Relaxed structures: amorphous Zn46Sn23Al17W14 oxide

A learned potential made each cell by melting and quenching, and DFT then relaxed it at 0 K.

A cell of the glass, with its volume free (Al6O59Sn9W5Zn17), relaxed in r2SCAN+rVV10:
96
Lattice="10.5029 0 0 0 10.5029 0 0 0 10.5029" pbc="T T T"
Zn 0.484 10.372 0.221
O 6.476 6.587 0.519
O 4.302 9.02 0.522
O 4.654 2.504 0.609
O 2.331 0.667 0.793
Al 9.963 3.671 0.751
O 8.428 4.479 0.829
Sn 0.626 7.014 0.834
Zn 7.584 0.395 0.91
O 0.79 4.895 1.135
O 9.168 6.896 1.421
O 4.081 5.106 1.5
O 0.133 8.948 1.513
O 2.316 7.463 1.602
O 6.859 9.131 1.595
W 3.567 1.582 1.698
O 10.37 2.628 2.127
Zn 5.906 5.605 2.053
Zn 8.721 8.743 2.097
Al 3.328 6.389 2.486
Zn 4.911 9.033 2.513
O 2.725 2.829 2.64
O 8.543 0.389 2.689
O 4.524 0.511 2.732
O 7.028 3.105 2.812
Zn 8.452 5.734 2.869
Sn 1.129 4.066 3.007
O 4.843 7.084 3.057
Zn 1.27 9.253 3.098
Al 9.886 1.367 3.313
O 0.927 0.574 3.609
O 2.349 5.527 3.634
O 9.877 4.811 3.668
O 8.115 7.643 3.78
Zn 7.148 10.299 3.846
O 6.741 5.418 3.853
O 2.871 8.659 4.091
O 0.219 8.063 4.375
O 5.737 9.139 4.433
W 6.506 3.281 4.46
O 4.789 3.706 4.495
O 6.509 1.465 4.86
O 9.465 2.111 4.9
O 1.298 3.415 4.935
Sn 5.872 7.054 4.911
Zn 3.118 4.608 5.136
Zn 1.649 1.361 5.227
W 9.163 8.11 5.246
O 8.773 9.882 5.188
Sn 9.796 4.068 5.518
O 3.896 6.717 5.747
O 3.651 1.323 5.84
O 9.451 6.196 5.849
O 7.74 3.77 5.863
W 2.583 8.438 5.865
Zn 5.256 10.44 5.88
Zn 8.286 1.109 6.142
O 1.421 9.806 6.08
O 7.3 7.821 6.225
O 5.986 5.729 6.67
O 3.935 9.166 6.727
O 1.718 7.132 6.923
O 3.399 4.068 6.957
O 6.784 0.145 7.159
O 9.676 8.359 7.167
O 1.672 1.76 7.302
O 0.149 4.496 7.304
O 5.439 2.524 7.41
W 3.597 2.212 7.457
Sn 10.437 6.493 7.598
Sn 4.211 5.959 7.731
Al 6.934 6.94 7.721
O 9.43 0.742 7.771
Zn 0.718 10.475 7.758
Zn 6.858 3.989 7.873
Zn 8.248 9.571 8.05
O 8.063 5.619 8.304
Al 6.121 1.136 8.514
Zn 1.11 3.339 8.455
O 5.372 7.529 8.481
O 4.233 0.79 8.589
O 7.438 2.344 8.9
O 5.368 4.735 9.025
Al 9.041 1.741 9.187
O 2.822 2.932 9.239
O 2.847 5.79 9.214
O 7.758 8.016 9.16
O 1.432 9.568 9.25
O 10.289 6.561 9.583
O 10.177 2.989 9.674
Zn 3.235 9.923 9.707
O 6.513 10.48 9.819
Sn 3.871 4.336 10.215
Sn 8.251 6.127 10.232
Sn 6.033 8.493 10.251
O 9.256 0.604 10.487

A cell of the glass, with its volume free (Al6O61Sn8W6Zn18), relaxed in r2SCAN+rVV10:
99
Lattice="10.7677 0 0 0 10.7677 0 0 0 10.7677" pbc="T T T"
O 7.791 8.231 0.003
Al 6.049 1.132 0.267
Sn 8.483 10.092 0.294
O 1.299 1.714 0.622
O 2.058 9.715 0.608
O 10.573 7.859 0.688
O 4.822 8.03 0.742
O 6.449 2.841 0.79
O 4.341 1.505 1.135
Sn 6.496 6.837 1.051
O 8.963 3.277 1.243
O 8.254 5.799 1.153
O 6.73 10.698 1.442
O 9.749 0.168 1.518
Zn 10.369 1.996 1.5
Sn 2.62 0.65 1.631
Sn 4.712 3.562 1.731
Sn 2.905 8.156 1.741
O 5.522 5.395 2.113
Zn 5.505 9.532 2.221
Al 10.403 7.718 2.423
Zn 7.402 2.413 2.543
Zn 9.401 4.689 2.522
O 3.671 9.891 2.642
O 0.429 3.332 2.755
O 3.06 3.939 2.862
O 1.212 8.321 2.931
O 9.002 8.66 2.86
O 6.298 7.842 2.953
O 10.274 6.198 3.241
O 5.674 2.793 3.307
O 3.305 6.934 3.299
Zn 9.213 10.61 3.324
O 2.318 1.409 3.483
O 8.745 1.7 3.613
Zn 5.003 6.193 3.792
Al 7.7 8.279 3.904
W 1.745 3.36 3.976
O 0.011 10.367 4.48
Zn 3.043 0.024 4.638
O 9.121 4.306 4.558
O 7.497 9.939 4.601
O 1.26 4.985 4.728
Sn 1.874 7.454 4.69
Al 9.378 2.644 4.944
Al 10.263 5.617 5.032
O 7.986 6.898 5.002
Zn 5.23 3.354 5.058
O 0.411 2.403 5.183
O 4.916 0.218 5.405
O 5.012 5.252 5.435
O 2.742 9.093 5.353
O 3.173 3.202 5.486
O 0.027 7.308 5.491
W 6.64 0.441 5.703
O 6.767 2.227 5.682
W 0.069 0.426 6.028
O 9.205 1.368 6.209
O 5.731 8.081 6.15
O 1.858 0.639 6.344
O 2.739 6.769 6.391
W 7.089 7.058 6.604
Sn 3.463 4.994 6.801
Zn 3.776 8.462 6.814
O 10.179 5.127 6.881
Zn 2.477 2.294 7.103
Zn 10.236 7.982 7.161
O 10.414 9.912 7.17
O 6.902 10.766 7.377
O 6.648 5.609 7.511
O 1.758 4.108 7.598
O 8.251 7.954 7.584
O 4.543 3.577 7.829
O 4.598 9.033 8.405
Zn 6.908 1.587 8.503
W 0.011 4.358 8.451
O 10.497 2.596 8.657
Al 5.637 4.749 8.743
O 4.128 5.923 8.668
O 1.962 9.229 8.674
O 2.532 1.349 8.83
Zn 3.751 10.625 8.791
O 6.925 3.428 8.946
O 10.727 7.482 8.958
O 9.222 5.047 9.406
O 5.184 1.08 9.478
Zn 3.879 2.567 9.541
Zn 0.746 1.147 9.619
Zn 4.233 7.671 9.619
O 0.945 4.96 9.87
O 10.481 10.15 9.897
W 0.896 8.712 9.971
O 7.729 0.881 10.124
Zn 2.746 5.426 10.131
O 6.335 5.582 10.204
Zn 9.252 6.833 10.345
Sn 7.819 4.138 10.596
O 3.888 4.038 10.743
O 2.374 7.32 10.69

A cell of the glass, with its volume free (Al8O63Sn9W5Zn18), relaxed in r2SCAN+rVV10:
103
Lattice="10.8737 0 0 0 10.8737 0 0 0 10.8737" pbc="T T T"
O 0.421 4.814 0.083
O 5.519 10.624 0.076
O 7.597 2.962 0.247
O 4.414 8.163 0.222
O 8.424 5.517 0.432
O 3.994 3.022 0.607
Sn 8.518 7.506 0.568
Al 10.055 10.555 0.593
Al 2.886 7.425 0.746
O 9.904 1.477 0.809
O 3.169 0.386 0.895
Al 4.31 9.747 1.198
O 1.446 2.688 1.31
Sn 4.567 4.769 1.28
O 8.959 9.298 1.345
O 2.943 5.886 1.594
O 2.722 8.859 1.723
Sn 8.187 4.014 1.884
Zn 1.109 4.701 1.864
O 6.941 7.491 1.866
Sn 3.175 1.973 2.249
O 6.306 4.851 2.23
O 0.166 10.718 2.348
Sn 0.036 1.896 2.616
O 10.07 3.755 2.581
O 0.129 8.141 2.837
O 5.208 9.786 2.764
O 5.112 1.588 2.878
Zn 9.512 9.369 3.143
O 3.984 3.987 3.216
Sn 1.648 9.572 3.207
O 8.389 5.654 3.28
W 6.663 6.547 3.398
O 3.037 0.172 3.456
O 7.59 2.864 3.529
O 4.885 6.737 3.464
O 1.703 2.334 3.719
O 1.053 5.421 3.674
Zn 3.155 5.831 3.966
Al 0.645 7.071 4.084
O 9.839 1.466 4.246
Sn 5.617 3.105 4.205
W 4.911 10.856 4.219
Zn 9.98 4.949 4.298
O 2.222 7.816 4.381
O 7.388 7.776 4.596
O 6.555 0.272 4.912
O 6.234 5.07 4.859
O 9.354 9.542 5.017
Al 8.489 2.372 5.065
O 1.171 10.207 5.104
O 4.321 1.769 5.25
O 10.243 6.865 5.301
Zn 2.429 1.893 5.435
O 4.196 9.806 5.485
O 9.156 3.98 5.81
Sn 10.51 0.329 5.858
O 6.831 2.731 5.943
O 3.2 5.475 5.994
Zn 2.561 8.982 5.988
W 8.526 8.242 6.122
O 8.86 1.271 6.481
Sn 7.253 4.659 6.542
O 0.911 1.971 6.589
Zn 7.007 0.776 6.78
O 7.784 6.625 6.813
Zn 0.415 6.898 6.961
O 7.575 9.459 6.974
O 1.8 8.047 7.398
O 5.434 4.509 7.535
O 9.748 8.196 7.521
W 3.88 5.366 7.627
Zn 9.91 3.911 7.721
O 0.14 10.694 7.769
Al 0.539 1.461 8.241
O 10.764 5.607 8.296
O 4.278 6.989 8.302
O 5.456 9.478 8.319
O 8.072 4.587 8.394
O 6.845 0.781 8.739
O 4.312 1.616 8.653
O 2.784 4.415 8.666
Zn 8.791 6.503 8.666
O 10.099 2.444 8.939
Zn 2.865 8.337 8.922
Zn 10.539 9.304 9.035
Zn 7.58 9.626 9.01
W 5.094 0.089 9.234
O 3.236 10.16 9.367
O 1.665 1.632 9.585
Zn 3.264 2.829 9.721
O 7.442 7.755 9.712
Al 0.469 6.176 9.917
Zn 5.573 7.274 9.887
O 9.025 10.51 9.919
Zn 8.45 1.58 10.008
Zn 7.061 4.477 10.053
O 10.073 7.45 10.111
O 1.926 7.134 10.191
Al 2.09 0.117 10.418
O 5.366 5.359 10.398
Zn 0.177 2.926 10.627
O 0.654 10.048 10.604

A cell of the glass, with its volume free (Al6O63Sn9W6Zn18), relaxed in r2SCAN+rVV10:
102
Lattice="10.8669 0 0 0 10.8669 0 0 0 10.8669" pbc="T T T"
O 0.396 3.521 0.279
Zn 7.122 5.029 0.371
O 8.592 3.772 0.603
Sn 5.799 10.739 0.558
O 1.794 7.876 0.682
O 9.935 0.756 0.829
O 4.205 1.087 0.826
W 3.613 8.028 1.01
Zn 8.185 1.982 1.126
Sn 10.028 5.003 1.191
O 5.604 4.294 1.339
O 1.398 1.259 1.445
O 5.576 8.853 1.355
Zn 2.487 4.861 1.562
Sn 7.295 7.832 1.732
O 6.911 0.726 1.895
O 3.831 6.542 1.935
O 8.507 6.115 1.981
O 3.262 9.524 2.021
O 0.827 5.664 2.103
O 8.627 9.2 2.246
Zn 3.132 1.522 2.441
O 3.466 3.454 2.406
Zn 0.021 0.436 2.595
O 0.649 9.503 3.039
O 8.886 1.739 3.087
W 5.168 3.968 3.217
O 9.713 4.396 3.426
Al 9.94 8.818 3.381
Zn 7.766 10.865 3.437
O 6.898 4.555 3.612
O 6.894 7.215 3.572
Al 8.224 5.919 3.777
O 9.874 7.15 3.917
O 2.651 0.55 4.042
Sn 2.595 9.378 3.954
O 0.167 1.691 4.145
O 5.276 2.424 4.126
Sn 0.726 6.111 4.085
O 4.419 5.22 4.256
W 9.474 2.863 4.398
O 1.666 4.442 4.527
Zn 5.156 7.04 4.459
O 4.493 8.846 4.476
O 9.478 10.092 4.547
O 1.978 7.554 4.602
O 7.075 0.022 5.237
O 7.989 2.728 5.362
O 8.46 5.527 5.488
Sn 1.277 0.838 5.593
Zn 6.308 1.731 5.722
Zn 5.789 9.539 5.652
O 1.869 9.819 5.888
O 10.404 3.208 6.031
Zn 6.846 4.683 5.962
O 7.911 8.536 6.03
O 0.483 6.152 6.223
O 5.822 6.355 6.278
Sn 1.288 4.14 6.431
W 9.106 9.846 6.379
O 2.281 2.288 6.504
O 10.394 0.537 6.65
Zn 9.492 6.456 6.76
O 5.729 3.438 6.926
Sn 1.496 8.022 6.883
O 10.352 8.582 6.888
Zn 4.166 6.012 7.006
O 3.417 7.733 7.099
Zn 3.889 2.915 7.359
Zn 6.833 7.516 7.422
O 2.951 4.719 7.595
O 5.744 9.144 7.603
O 6.143 1.185 7.736
Zn 10.056 2.359 7.807
O 8.232 10.462 7.868
O 8.261 3.109 8.16
O 0.633 3.852 8.338
O 8.372 6.764 8.252
Al 6.449 10.481 8.522
O 1.245 6.587 8.644
Zn 3.864 8.95 8.567
W 6.612 2.829 8.718
O 1.712 9.167 8.689
Al 1.812 4.967 9.055
O 4.398 2.598 9.225
O 10.186 1.302 9.416
O 6.193 4.481 9.475
O 4.687 10.627 9.52
O 1.994 1.372 9.771
Al 8.781 7.226 9.853
Sn 0.697 7.964 9.94
Al 3.719 1.183 9.995
O 9.733 8.755 9.969
Zn 9.078 10.599 10.012
O 7.184 10.08 10.126
O 6.849 1.849 10.225
O 4.146 7.857 10.183
O 2.76 4.852 10.502
O 10.176 6.327 10.542
Zn 4.512 4.119 10.572
W 0.516 1.767 10.779
O 7.295 7.01 10.77

A cell of the glass, with its volume free (Al6O59Sn9W5Zn17), relaxed in r2SCAN+rVV10:
96
Lattice="10.6319 0 0 0 10.6319 0 0 0 10.6319" pbc="T T T"
O 8.343 5.549 0.067
O 4.35 1.983 0.163
O 5.562 7.133 0.278
O 5.068 9.596 0.359
Sn 6.341 5.31 0.55
Al 2.202 7.941 0.613
O 8.943 0.269 0.805
Sn 10.179 6.214 0.814
Zn 9.439 9.049 0.778
O 2.353 9.78 0.804
O 6.706 3.288 0.852
Sn 6.966 10.351 0.89
O 4.358 4.719 1.103
O 1.502 6.384 1.177
Al 9.872 1.671 1.316
O 2.26 3.436 1.608
W 4.016 2.96 1.655
Al 5.048 8.391 1.716
O 10.441 4.543 1.93
O 3.475 7.623 2.036
O 9.447 7.584 2.039
Al 2.105 0.173 2.2
O 6.733 8.767 2.195
O 0.541 0.976 2.28
O 6.478 0.975 2.308
Zn 2.899 5.698 2.262
O 8.902 2.642 2.442
O 6.602 5.715 2.529
O 3.38 1.341 2.603
Al 7.067 2.628 2.561
O 5.274 3.105 3.033
Zn 7.822 7.368 2.982
O 4.445 9.511 3.176
Zn 4.984 0.709 3.56
W 10.191 3.888 3.625
O 1.903 9.771 3.628
O 3.721 5.129 3.946
O 8.618 0.003 4.06
Zn 10.595 0.415 4.105
O 8.903 4.824 4.316
Sn 5.635 5.672 4.277
W 3.219 8.589 4.28
O 7.341 2.415 4.414
O 1.028 4.65 4.372
O 2.026 7.199 4.444
O 10.38 2.359 4.693
O 7.268 6.915 4.759
O 4.743 7.503 4.769
W 7.626 0.857 5.26
O 5.77 0.466 5.361
Sn 2.507 5.555 5.53
O 0.136 10.065 5.772
O 6.154 4.782 5.973
Zn 8.011 5.459 6.032
Zn 6.443 8.115 6.022
O 3.161 9.19 5.989
O 3.334 3.802 6.265
O 7.594 9.659 6.396
O 3.094 1.124 6.5
O 8.619 1.396 6.658
Zn 9.992 2.839 6.654
Zn 1.685 10.499 6.744
O 8.909 7.153 6.882
Sn 9.454 9.085 6.878
Zn 4.83 0.331 7.044
O 1.348 5.353 7.135
O 3.68 6.358 7.095
O 9.259 4.519 7.236
O 1.076 2.371 7.461
W 2.855 2.683 7.529
Zn 5.435 5.506 7.625
Sn 10.336 6.116 7.815
O 6.239 7.293 7.795
O 0.511 8.03 7.788
Zn 3.336 8.211 7.793
O 4.637 2.064 8.156
O 4.718 9.559 8.349
O 9.81 10.135 8.588
O 2.047 10.178 8.662
Zn 2.652 5.732 8.787
O 7.939 2.718 8.855
Zn 8.579 0.9 9.029
O 2.691 3.764 9.114
Al 0.649 9.229 9.104
O 5.755 4.594 9.312
Sn 6.03 8.399 9.401
Sn 6.062 2.585 9.563
O 0.11 5.33 9.649
O 2.85 7.481 9.605
O 6.685 0.674 9.741
Zn 9.041 3.935 9.756
Zn 3.565 10.379 9.944
O 7.764 8.915 10.18
O 10.335 2.553 10.502
Zn 1.293 3.583 10.503
O 0.377 8.292 10.562

A cell of the glass, with its volume free (Al6O59Sn9W5Zn17), relaxed in r2SCAN+rVV10:
96
Lattice="10.657 0 0 0 10.657 0 0 0 10.657" pbc="T T T"
Zn 8.92 1.5 0.05
O 10.587 7.313 0.116
O 2.33 0.215 0.437
O 8.338 5.697 0.505
O 5.263 10.585 0.557
O 3.444 4.522 0.812
O 0.64 4.814 0.936
O 5.667 7.8 0.955
W 9.989 6.032 1.138
O 8.233 8.877 1.1
Zn 5.022 3.353 1.17
Zn 6.408 6.021 1.177
Zn 3.856 8.026 1.419
Al 2.164 4.966 1.891
O 9.026 0.81 1.95
O 2.426 6.702 2.118
Al 9.343 9.698 2.12
Al 2.091 0.223 2.195
O 0.466 9.596 2.177
Zn 5.428 0.712 2.278
O 6.168 2.46 2.311
O 9.444 3.615 2.457
Zn 6.942 8.292 2.517
O 0.835 1.507 2.664
O 2.947 9.293 2.74
O 10.22 6.784 2.778
O 6.948 6.423 3.028
O 3.511 1.111 3.062
W 9.844 2.072 3.132
Sn 1.346 8.034 3.077
O 1.985 4.096 3.344
O 6.201 9.982 3.516
O 4.821 4.641 3.666
O 8.816 9.098 3.728
Zn 6.228 3.136 4.055
O 4.34 7.469 4.117
Zn 4.407 9.393 4.145
O 8.513 1.349 4.395
Zn 7.898 5.685 4.424
O 10.466 2.606 4.905
W 4.559 5.894 4.877
Sn 3.367 1.456 5.026
O 7.75 3.872 4.977
O 1.096 8.114 5.003
Sn 7.676 10.214 4.98
Sn 1.312 4.038 5.144
Zn 9.843 8.161 5.219
O 1.746 0.167 5.265
O 5.108 2.439 5.544
O 0.202 5.555 5.516
O 2.993 5.559 5.746
O 4.207 10.394 5.771
O 8.642 6.773 5.896
Zn 0.154 0.734 5.968
O 5.96 5.984 5.995
O 2.365 2.749 6.136
O 6.561 8.87 6.113
O 9.422 9.827 6.187
Sn 8.507 2.658 6.359
Zn 1.582 6.871 6.472
O 7.335 0.762 6.633
Zn 2.528 9.944 6.833
Al 9.718 5.68 6.982
Zn 5.625 10.323 7.168
Al 5.387 2.65 7.294
O 9.783 3.953 7.29
Sn 7.129 7.312 7.26
O 9.798 1.46 7.438
O 2.979 8.059 7.355
O 7.004 3.253 7.695
O 0.186 6.754 7.797
O 4.38 3.892 8.033
O 4.98 1.205 8.14
Sn 8.815 10.435 8.106
O 8.204 5.841 8.183
O 2.403 0.187 8.541
O 5.587 6.921 8.502
O 8.147 8.537 8.512
O 4.944 9.367 8.826
Zn 10.53 2.987 8.881
W 3.957 7.741 8.867
O 1.758 3.74 9.016
Zn 10.055 7.932 9.021
O 10.557 9.782 9.014
Sn 7.479 4.403 9.336
O 3.32 5.984 9.27
W 3.376 4.125 9.521
O 7.754 0.374 9.662
Al 1.1 0.2 9.758
Sn 4.021 0.483 9.776
O 8.889 3.305 10.023
O 0.135 1.561 10.153
O 3.975 2.471 10.29
O 3.069 8.331 10.296
O 5.893 4.639 10.494
Zn 6.803 9.488 10.565
